Relaxed structures: I4/mmm SrO2(001) on P2/c ScNbO4(010)

2 cells of SrO2(001) on 1 of ScNbO4(010), with [1-10] along [100]; the film is strained by +2.1% and −3.7% in the plane and +0.9% along its normal. The learned potential PET-MAD placed the film on the substrate, for up to three pairs of terminations. DFT then relaxed up to 6 Å on each side of the interface, with the rest of the substrate held and the rest of the film rigid, and the same atoms of each slab alone.

The interface (8 Nb, 56 O, 8 Sc and 12 Sr atoms), relaxed in r2SCAN+rVV10:
84
Lattice="4.8177 0 0 0.1017 5.0879 0 0 0 56" pbc="T T F"
O 3.614 2.811 7.318
O 1.344 4.837 7.317
Sc 4.837 1.281 7.97
Nb 2.477 3.823 8.378
O 3.496 0.254 8.953
O 1.362 2.305 8.957
O 3.542 2.808 10.09
O 1.423 4.832 10.09
Nb 2.436 1.275 10.597
Sc 0.078 3.816 11.285
O 3.683 0.456 11.726
O 1.183 2.088 11.726
O 3.739 3.017 12.979
O 1.231 4.614 12.979
Sc 0.025 1.272 13.373
Nb 2.485 3.816 14.129
O 3.47 0.313 14.576
O 1.399 2.231 14.576
O 3.521 2.857 15.768
O 1.45 4.775 15.768
Nb 2.434 1.272 16.215
Sc 0.076 3.816 16.971
O 3.688 0.473 17.366
O 1.181 2.071 17.366
O 3.739 3.017 18.651
O 1.231 4.614 18.651
Sc 0.025 1.272 19.046
Nb 2.485 3.816 19.802
O 3.47 0.313 20.249
O 1.399 2.231 20.249
O 3.521 2.857 21.44
O 1.45 4.775 21.44
Nb 2.434 1.272 21.888
Sc 0.076 3.816 22.644
O 3.688 0.473 23.038
O 1.181 2.071 23.038
O 3.733 3.01 24.3
O 1.224 4.615 24.332
Sc 0.028 1.278 24.72
Nb 2.491 3.805 25.457
O 3.473 0.293 25.898
O 1.419 2.226 25.917
O 3.608 2.819 27.061
O 1.445 4.776 27.154
Nb 2.473 1.249 27.576
Sc 4.889 3.761 28.234
O 3.691 0.365 28.665
O 1.432 2.298 28.696
O 3.979 2.929 30.275
O 1.415 0.07 30.449
Sr 3.851 0.31 31.168
Sr 1.579 2.724 31.176
O 4.009 2.91 31.776
O 1.433 0.173 31.943
O 3.879 0.285 33.747
O 1.539 2.757 33.746
Sr 1.474 0.236 34.464
Sr 3.944 2.805 34.502
O 3.888 0.251 35.234
O 1.53 2.794 35.234
O 1.479 0.251 37.081
O 3.939 2.795 37.081
Sr 3.888 0.252 37.832
Sr 1.53 2.796 37.832
O 1.479 0.251 38.583
O 3.939 2.794 38.583
O 3.888 0.251 40.429
O 1.53 2.795 40.429
Sr 1.479 0.252 41.181
Sr 3.939 2.796 41.181
O 3.888 0.251 41.931
O 1.53 2.794 41.931
O 1.479 0.251 43.778
O 3.939 2.795 43.778
Sr 3.886 0.252 44.519
Sr 1.528 2.796 44.519
O 1.476 0.253 45.271
O 3.936 2.797 45.271
O 3.888 0.249 47.131
O 1.53 2.793 47.131
Sr 1.48 0.245 47.844
Sr 3.94 2.789 47.844
O 3.889 0.24 48.64
O 1.531 2.784 48.64

The strained slab of I4/mmm SrO2(001) alone (24 O and 12 Sr atoms), relaxed in r2SCAN+rVV10:
36
Lattice="4.8177 0 0 0.1017 5.0879 0 0 0 32" pbc="T T F"
O 1.493 0.274 6.885
O 3.953 2.817 6.885
Sr 3.902 0.276 7.685
Sr 1.544 2.819 7.684
O 1.493 0.276 8.389
O 3.953 2.82 8.389
O 3.901 0.285 10.24
O 1.543 2.829 10.24
Sr 1.492 0.278 10.979
Sr 3.952 2.822 10.979
O 3.902 0.273 11.728
O 1.544 2.817 11.728
O 1.492 0.274 13.575
O 3.952 2.818 13.575
Sr 3.902 0.274 14.326
Sr 1.544 2.818 14.326
O 1.493 0.273 15.077
O 3.953 2.817 15.077
O 3.901 0.274 16.924
O 1.543 2.818 16.924
Sr 1.493 0.274 17.675
Sr 3.953 2.818 17.675
O 3.902 0.273 18.426
O 1.544 2.817 18.426
O 1.492 0.274 20.272
O 3.952 2.818 20.272
Sr 3.9 0.275 21.013
Sr 1.542 2.819 21.013
O 1.49 0.276 21.765
O 3.949 2.82 21.765
O 3.902 0.272 23.625
O 1.544 2.815 23.625
Sr 1.494 0.268 24.338
Sr 3.953 2.812 24.338
O 3.902 0.263 25.134
O 1.544 2.807 25.134
